Relaxed point defects in Sr2RhZn (P21/m)

Each is one defect in a periodic cell, named by the atoms that it adds and removes. Nearby atoms may have rearranged, and its site needn't be the most stable one. Unless it was free, the lattice is the bulk crystal's, which may come from another functional.

One Zn vacancy (Rh12Sr24Zn11), relaxed in r2SCAN:
47
Lattice="-2.2577 -8.6235 5.8735 -6.6885 -8.6235 -5.8424 8.9462 -8.6235 -0.0311" pbc="T T T"
Rh 0.014 -14.008 -5.331
Zn -4.469 -9.711 -5.141
Sr -2.125 -11.871 -4.281
Sr 2.174 -16.16 -4.224
Sr 0.109 -22.609 -1.678
Sr 0.125 -14.026 -1.659
Sr -4.607 -18.327 -1.632
Sr 0.131 -18.317 -1.644
Sr -4.606 -14.037 -1.627
Sr 4.438 -13.998 -1.586
Sr -4.508 -9.713 -1.553
Sr 0.039 -9.722 -1.635
Sr 4.376 -9.685 -1.635
Sr 0.033 -5.396 -1.62
Zn -2.219 -16.192 -0.767
Zn -2.228 -20.47 -0.716
Zn -2.232 -11.931 -0.723
Zn 6.726 -11.8 -0.731
Rh 2.298 -16.166 -0.571
Rh 2.241 -11.863 -0.581
Rh 2.185 -7.552 -0.593
Rh 2.258 -20.461 -0.545
Rh -6.714 -16.169 -0.535
Rh -2.252 -18.32 0.547
Rh 6.704 -9.639 0.529
Rh -2.256 -14.083 0.552
Zn 2.261 -18.301 0.722
Zn -6.72 -14.008 0.739
Zn 2.255 -14.019 0.703
Rh -2.235 -9.902 0.691
Zn 2.192 -9.701 0.687
Zn 2.193 -5.409 0.694
Rh -2.235 -5.194 0.719
Sr -4.382 -16.184 1.521
Sr 4.723 -16.162 1.461
Sr -0.24 -7.554 1.502
Sr -4.359 -11.879 1.623
Sr 4.581 -11.824 1.594
Sr 4.565 -7.543 1.556
Sr -0.104 -20.473 1.657
Sr -0.127 -16.175 1.663
Sr -0.128 -11.899 1.658
Sr -0.107 -3.206 1.665
Sr 2.117 -14.02 4.234
Sr -2.15 -9.708 4.191
Zn 4.482 -16.15 5.091
Rh -0.027 -11.873 5.303
